Relaxed surfaces of MgTa2N3 (P63/mcm)

Miller indices refer to the conventional cell with roughly a = 5.2 Å, c = 10.3 Å. A slab's termination, or an adsorbate's site, needn't be the most stable one. Unless it was free, the lattice is the bulk crystal's, which may come from another functional.

A (11-20) slab (16 Mg, 48 N and 32 Ta atoms), relaxed in LDA:
96
Lattice="8.9346 0 0 0 10.3051 0 0 0 26.102" pbc="T T F"
Ta 0 7.729 7.661
Ta 2.975 7.729 7.679
Ta 5.96 7.729 7.679
N 1.479 6.377 8.336
N 4.467 6.415 8.288
N 7.456 6.377 8.336
N 4.467 9.043 8.288
N 1.479 9.081 8.336
N 7.456 9.081 8.336
Mg 2.996 0.033 9.13
Mg 5.939 0.033 9.13
Mg 2.996 5.12 9.13
Mg 5.939 5.12 9.13
Ta 0 5.229 9.33
Ta 0 10.229 9.33
N 1.452 1.225 9.995
N 7.483 1.225 9.995
N 1.452 3.927 9.995
N 7.483 3.927 9.995
N 4.467 1.226 10.07
N 4.467 3.927 10.07
Ta 1.538 7.729 10.105
Ta 4.467 7.729 10.107
Ta 7.396 7.729 10.105
Ta 0 2.576 10.833
Ta 2.962 2.576 10.808
Ta 5.972 2.576 10.808
N 0 6.408 10.923
N 0 9.05 10.923
N 2.982 6.398 10.951
N 5.953 6.398 10.951
N 2.982 9.06 10.951
N 5.953 9.06 10.951
Ta 4.467 5.173 11.732
Ta 4.467 10.285 11.732
Mg 1.507 0.014 11.785
Mg 7.428 0.014 11.785
Mg 1.507 5.138 11.785
Mg 7.428 5.138 11.785
N 0 1.261 12.587
N 2.998 1.253 12.573
N 5.936 1.253 12.573
N 0 3.892 12.587
N 2.998 3.9 12.573
N 5.936 3.9 12.573
Ta 0 7.729 12.68
Ta 2.964 7.729 12.695
Ta 5.971 7.729 12.695
Ta 1.503 2.576 13.407
Ta 4.467 2.576 13.422
Ta 7.431 2.576 13.407
N 1.469 6.405 13.529
N 4.467 6.413 13.515
N 7.465 6.405 13.529
N 4.467 9.044 13.515
N 1.469 9.053 13.529
N 7.465 9.053 13.529
Mg 2.96 5.167 14.317
Mg 5.974 5.167 14.317
Mg 2.96 10.291 14.317
Mg 5.974 10.291 14.317
Ta 0 0.02 14.37
Ta 0 5.132 14.37
N 1.486 1.246 15.151
N 7.449 1.246 15.151
N 4.467 1.255 15.179
N 1.486 3.907 15.151
N 4.467 3.897 15.179
N 7.449 3.907 15.151
Ta 1.505 7.729 15.294
Ta 4.467 7.729 15.269
Ta 7.43 7.729 15.294
Ta 0 2.576 15.995
Ta 2.929 2.576 15.997
Ta 6.006 2.576 15.997
N 0 6.379 16.032
N 0 9.079 16.032
N 3.015 6.378 16.107
N 5.919 6.378 16.107
N 3.015 9.08 16.107
N 5.919 9.08 16.107
Ta 4.467 0.076 16.772
Ta 4.467 5.076 16.772
Mg 1.472 5.186 16.973
Mg 7.463 5.186 16.973
Mg 1.472 10.272 16.973
Mg 7.463 10.272 16.973
N 2.989 1.224 17.766
N 5.946 1.224 17.766
N 0 1.262 17.814
N 0 3.89 17.814
N 2.989 3.928 17.766
N 5.946 3.928 17.766
Ta 1.492 2.576 18.423
Ta 4.467 2.576 18.441
Ta 7.442 2.576 18.423

A (21-30) slab (28 Mg, 84 N and 56 Ta atoms), relaxed in LDA:
168
Lattice="10.3051 0 0 0 13.6479 0 0 0 28.4329" pbc="T T F"
Ta 7.729 0.77 7.698
N 6.319 2.122 8.05
N 9.138 2.122 8.05
Ta 7.729 11.437 8.24
Mg 0.028 3.777 8.565
Mg 5.124 3.777 8.565
N 6.391 13.007 8.627
N 9.067 13.007 8.627
Ta 7.729 8.521 8.789
N 6.421 10.115 9.104
N 9.036 10.115 9.104
N 1.252 5.355 9.177
N 3.901 5.355 9.177
Ta 7.729 5.657 9.289
Ta 5.215 0.961 9.37
Ta 10.243 0.961 9.37
N 1.225 2.489 9.735
N 3.927 2.489 9.735
Ta 7.729 2.695 9.693
Ta 2.576 6.827 9.7
N 6.381 7.235 9.681
N 9.076 7.235 9.681
Mg 0.031 11.678 9.693
Mg 5.121 11.678 9.693
Ta 2.576 4.064 10.24
Mg 0.045 8.866 10.172
Mg 5.108 8.866 10.172
N 6.41 4.258 10.253
N 9.047 4.258 10.253
N 1.231 13.312 10.273
N 3.922 13.312 10.273
Ta 7.729 13.284 10.36
Ta 5.155 5.916 10.667
Ta 10.302 5.916 10.667
Ta 2.576 1.233 10.843
N 6.414 1.321 10.874
N 9.044 1.321 10.874
N 1.217 10.449 10.874
N 3.936 10.449 10.874
Ta 7.729 10.426 10.911
N 1.256 7.466 11.3
N 3.897 7.466 11.3
Mg 0.003 2.976 11.43
Mg 5.15 2.976 11.43
Ta 2.576 11.998 11.351
Ta 7.729 7.536 11.468
N 6.399 12.025 11.474
N 9.058 12.025 11.474
N 1.258 4.545 11.907
N 3.894 4.545 11.907
Ta 2.576 9.081 11.854
Ta 7.729 4.562 11.985
N 6.395 9.121 12.008
N 9.063 9.121 12.008
Mg 0.015 13.606 12.036
Mg 5.137 13.606 12.036
N 1.245 1.606 12.545
N 3.907 1.606 12.545
Ta 2.576 6.15 12.479
N 6.412 6.192 12.503
N 9.046 6.192 12.503
Ta 0.004 10.696 12.541
Ta 5.149 10.696 12.541
Ta 7.729 1.646 12.554
Ta 2.576 3.24 13.053
N 6.395 3.257 13.104
N 9.062 3.257 13.104
Mg 0.009 7.782 13.051
Mg 5.144 7.782 13.051
N 1.254 12.312 13.092
N 3.898 12.312 13.092
Ta 7.729 12.372 13.157
Ta 2.576 0.287 13.64
Mg 0 4.904 13.595
Mg 5.153 4.904 13.595
N 1.25 9.42 13.608
N 3.902 9.42 13.608
N 6.397 0.345 13.688
N 9.061 0.345 13.688
Ta 7.729 9.426 13.733
Ta 0 1.95 14.216
Ta 5.153 1.95 14.216
N 1.253 6.49 14.171
N 3.9 6.49 14.171
Ta 7.729 6.507 14.224
Ta 2.576 11.04 14.209
N 6.405 11.057 14.262
N 9.052 11.057 14.262
N 1.244 3.555 14.745
N 3.908 3.555 14.745
Ta 2.576 8.121 14.7
Ta 7.729 3.612 14.793
N 6.403 8.127 14.825
N 9.055 8.127 14.825
Mg 0 12.643 14.838
Mg 5.152 12.643 14.838
N 1.243 0.643 15.329
N 3.91 0.643 15.329
Ta 2.576 5.176 15.276
N 6.407 5.235 15.341
N 9.051 5.235 15.341
Ta 7.729 0.66 15.38
Mg 5.161 9.765 15.382
Mg 10.296 9.765 15.382
Ta 2.576 2.253 15.879
N 6.398 2.293 15.888
N 9.06 2.293 15.888
Ta 5.156 6.851 15.892
Ta 10.301 6.851 15.892
N 1.259 11.355 15.93
N 3.893 11.355 15.93
Ta 7.729 11.397 15.954
Mg 5.168 3.941 16.397
Mg 10.29 3.941 16.397
N 1.242 8.426 16.425
N 3.91 8.426 16.425
Ta 2.576 12.986 16.448
N 6.411 13.002 16.526
N 9.047 13.002 16.526
Ta 7.729 8.466 16.579
Mg 5.155 0.923 17.003
Mg 10.302 0.923 17.003
N 1.247 5.523 16.959
N 3.906 5.523 16.959
Ta 2.576 10.011 16.965
Ta 7.729 5.549 17.082
N 6.408 10.081 17.132
N 9.049 10.081 17.132
Ta 2.576 7.121 17.521
N 1.261 2.579 17.559
N 3.891 2.579 17.559
Ta 7.729 2.667 17.59
N 6.369 7.098 17.559
N 9.088 7.098 17.559
Ta 0.003 11.631 17.766
Ta 5.15 11.631 17.766
Ta 2.576 4.263 18.073
N 6.383 4.235 18.16
N 9.074 4.235 18.16
N 1.258 13.289 18.18
N 3.895 13.289 18.18
Ta 7.729 13.483 18.193
Mg 5.197 8.681 18.26
Mg 10.26 8.681 18.26
Ta 2.576 1.204 18.74
N 6.378 1.411 18.698
N 9.08 1.411 18.698
Mg 5.184 5.87 18.74
Mg 10.274 5.87 18.74
Ta 7.729 10.72 18.733
N 1.229 10.312 18.752
N 3.924 10.312 18.752
Ta 0.062 2.938 19.063
Ta 5.09 2.938 19.063
Ta 2.576 11.89 19.144
N 1.269 7.433 19.329
N 3.884 7.433 19.329
N 6.404 12.192 19.256
N 9.053 12.192 19.256
Ta 2.576 9.026 19.643
N 1.239 4.54 19.806
N 3.914 4.54 19.806
Mg 5.181 0.122 19.868
Mg 10.277 0.122 19.868
Ta 2.576 6.11 20.193
N 1.167 1.778 20.383
N 3.986 1.778 20.383
Ta 2.576 3.13 20.735

A (11-22) slab (20 Mg, 60 N and 40 Ta atoms), relaxed in LDA:
120
Lattice="8.9346 0 0 0 11.524 0 0 0 26.7621" pbc="T T F"
N 2.974 7.081 7.571
N 5.961 7.081 7.571
N 4.467 9.921 7.965
Ta 4.467 8.004 8.442
N 1.455 3.795 8.515
N 7.479 3.795 8.515
N 4.467 3.903 8.483
Ta 2.943 5.366 8.509
Ta 5.991 5.366 8.509
Mg 1.507 8.205 8.521
Mg 7.427 8.205 8.521
Ta 0 5.309 8.568
Mg 3.004 2.329 8.683
Mg 5.931 2.329 8.683
N 1.457 0.804 8.908
N 7.478 0.804 8.908
Ta 0 2.233 8.894
N 4.467 0.847 9.052
Ta 3.008 10.759 9.142
Ta 5.926 10.759 9.142
Ta 0 10.777 9.231
N 1.475 6.156 9.784
N 4.467 6.159 9.753
N 7.46 6.156 9.784
N 3.005 8.837 10.042
N 5.929 8.837 10.042
N 0 8.808 10.079
Ta 1.515 4.188 10.734
Ta 4.467 4.206 10.706
Ta 7.42 4.188 10.734
N 0 2.621 10.847
N 2.98 2.64 10.879
N 5.955 2.64 10.879
Ta 0 6.997 11.014
Mg 2.99 6.965 11.033
Mg 5.945 6.965 11.033
Mg 1.522 1.12 11.079
Mg 7.413 1.12 11.079
Ta 4.467 1.197 11.074
N 0 11.16 11.288
N 2.997 11.188 11.256
N 5.938 11.188 11.256
Ta 1.515 9.603 11.432
Ta 4.467 9.594 11.44
Ta 7.42 9.603 11.432
N 0 5.018 12.042
N 2.989 5.016 12.078
N 5.945 5.016 12.078
N 4.467 7.629 12.4
N 1.477 7.653 12.385
N 7.458 7.653 12.385
Ta 0 3.05 13
Ta 2.965 3.05 13.026
Ta 5.97 3.05 13.026
N 1.479 1.477 13.183
N 4.467 1.49 13.191
N 7.456 1.477 13.183
Mg 1.468 5.751 13.381
Ta 4.467 5.751 13.381
Mg 7.467 5.751 13.381
Ta 0 11.514 13.381
Mg 2.992 11.514 13.381
Mg 5.943 11.514 13.381
N 1.479 10.026 13.579
N 4.467 10.013 13.571
N 7.456 10.026 13.579
Ta 2.965 8.453 13.736
Ta 5.97 8.453 13.736
Ta 0 8.453 13.762
N 1.477 3.85 14.377
N 4.467 3.874 14.362
N 7.458 3.85 14.377
N 0 6.484 14.72
N 2.989 6.487 14.684
N 5.945 6.487 14.684
Ta 1.515 1.9 15.33
Ta 4.467 1.909 15.322
Ta 7.42 1.9 15.33
N 0 0.343 15.474
N 2.997 0.315 15.506
N 5.938 0.315 15.506
Ta 0 4.506 15.748
Mg 2.99 4.538 15.729
Mg 5.945 4.538 15.729
Ta 4.467 10.306 15.689
Mg 1.522 10.382 15.684
Mg 7.413 10.382 15.684
N 0 8.882 15.915
N 2.98 8.863 15.883
N 5.955 8.863 15.883
Ta 1.515 7.314 16.028
Ta 7.42 7.314 16.028
Ta 4.467 7.297 16.056
N 0 2.695 16.683
N 3.005 2.666 16.72
N 5.929 2.666 16.72
N 1.475 5.347 16.978
N 4.467 5.343 17.009
N 7.46 5.347 16.978
Ta 0 0.726 17.531
Ta 3.008 0.744 17.62
Ta 5.926 0.744 17.62
N 4.467 10.656 17.711
Ta 0 9.27 17.868
N 1.457 10.699 17.854
N 7.478 10.699 17.854
Mg 3.004 9.174 18.079
Mg 5.931 9.174 18.079
Mg 1.507 3.298 18.241
Mg 7.427 3.298 18.241
Ta 0 6.194 18.194
N 1.455 7.708 18.247
N 7.479 7.708 18.247
Ta 4.467 3.499 18.32
Ta 2.943 6.137 18.253
Ta 5.991 6.137 18.253
N 4.467 7.6 18.279
N 4.467 1.582 18.797
N 2.974 4.422 19.191
N 5.961 4.422 19.191

A (11-21) slab (20 Mg, 60 N and 40 Ta atoms), relaxed in LDA with the first 39 atoms held:
120
Lattice="8.9346 0 0 4.4673 10.6229 0 0 0 27.214" pbc="T T F"
N 2.991 2.96 11.728
N 5.943 2.96 11.728
N 8.935 2.954 11.75
Ta 1.5 1.457 12.239
Ta 7.434 1.457 12.239
Ta 4.467 1.452 12.258
Ta 4.467 9.37 12.454
Mg 7.446 9.37 12.454
Mg 10.424 9.37 12.454
Ta 2.967 6.661 12.669
Ta 5.967 6.661 12.669
Ta 8.935 6.666 12.65
N 4.467 5.164 13.158
N 7.459 5.158 13.18
N 10.411 5.158 13.18
N 5.943 10.369 13.582
N 8.935 10.363 13.604
N 11.926 10.369 13.582
Mg 2.978 3.746 13.705
Mg 5.956 3.746 13.705
Ta 8.935 3.746 13.705
N 7.459 7.746 13.828
N 10.411 7.746 13.828
N 4.467 7.751 13.806
N 1.476 2.334 14.23
N 7.459 2.334 14.23
N 4.467 2.328 14.252
Ta 2.967 0.831 14.741
Ta 5.967 0.831 14.741
Ta 8.935 0.826 14.76
Mg 5.956 8.744 14.956
Ta 8.935 8.744 14.956
Mg 11.913 8.744 14.956
Ta 4.467 6.039 15.152
Ta 7.434 6.035 15.171
Ta 10.435 6.035 15.171
N 2.991 4.532 15.682
N 5.943 4.532 15.682
N 8.935 4.537 15.66
Mg 7.413 10.59 7.404
Mg 10.456 10.59 7.404
Ta 4.467 10.572 7.688
Ta 8.935 7.839 7.796
Ta 5.964 7.936 7.773
Ta 11.905 7.936 7.773
N 7.476 6.385 8.145
N 10.393 6.385 8.145
N 4.467 6.477 8.086
N 1.447 0.986 8.577
N 4.467 0.954 8.588
N 7.487 0.986 8.577
Mg 3.007 5.011 8.626
Mg 5.927 5.011 8.626
Ta 8.935 5.015 8.841
N 4.467 9.003 8.896
N 7.456 8.984 8.855
N 10.414 8.984 8.855
N 7.48 3.602 9.204
N 10.389 3.602 9.204
N 4.467 3.584 9.272
Ta 2.979 2.093 9.676
Ta 5.956 2.093 9.676
Ta 8.935 2.096 9.733
Ta 8.935 9.968 9.934
Mg 5.987 10.003 10.005
Mg 11.882 10.003 10.005
Ta 4.467 7.29 10.165
Ta 7.418 7.272 10.189
Ta 10.452 7.272 10.189
N 2.993 5.785 10.673
N 5.941 5.785 10.673
N 8.935 5.785 10.661
N 2.999 0.394 11.069
N 5.936 0.394 11.069
N 8.935 0.383 11.111
Ta 4.467 4.391 11.2
Mg 7.418 4.353 11.217
Mg 10.451 4.353 11.217
N 5.947 8.371 11.342
N 8.935 8.358 11.318
N 11.923 8.371 11.342
N 7.46 9.739 16.084
N 10.41 9.739 16.084
N 4.467 9.767 16.105
Mg 1.512 3.145 16.19
Mg 7.423 3.145 16.19
Ta 4.467 3.168 16.248
N 3.011 7.089 16.342
N 5.924 7.089 16.342
N 8.935 7.126 16.312
N 2.99 1.71 16.711
N 5.945 1.71 16.711
N 8.935 1.681 16.727
Ta 1.531 0.21 17.201
Ta 4.467 0.233 17.225
Ta 7.403 0.21 17.201
Ta 4.467 8.072 17.605
Ta 8.935 5.418 17.728
Mg 7.487 8.048 17.651
Mg 10.382 8.048 17.651
Ta 2.917 5.443 17.773
Ta 6.017 5.443 17.773
N 7.504 3.809 18.178
N 10.365 3.809 18.178
N 4.467 3.878 18.157
Ta 8.935 2.46 18.544
N 4.467 6.452 18.634
N 5.946 9.159 18.622
N 11.923 9.159 18.622
N 7.448 6.311 18.679
N 10.421 6.311 18.679
N 8.935 9.22 18.679
Mg 2.999 2.539 18.788
Mg 5.936 2.539 18.788
N 1.487 1.108 19.262
N 4.467 1.072 19.338
N 7.448 1.108 19.262
Ta 4.467 10.262 19.601
Ta 7.429 10.29 19.562
Ta 10.44 10.29 19.562
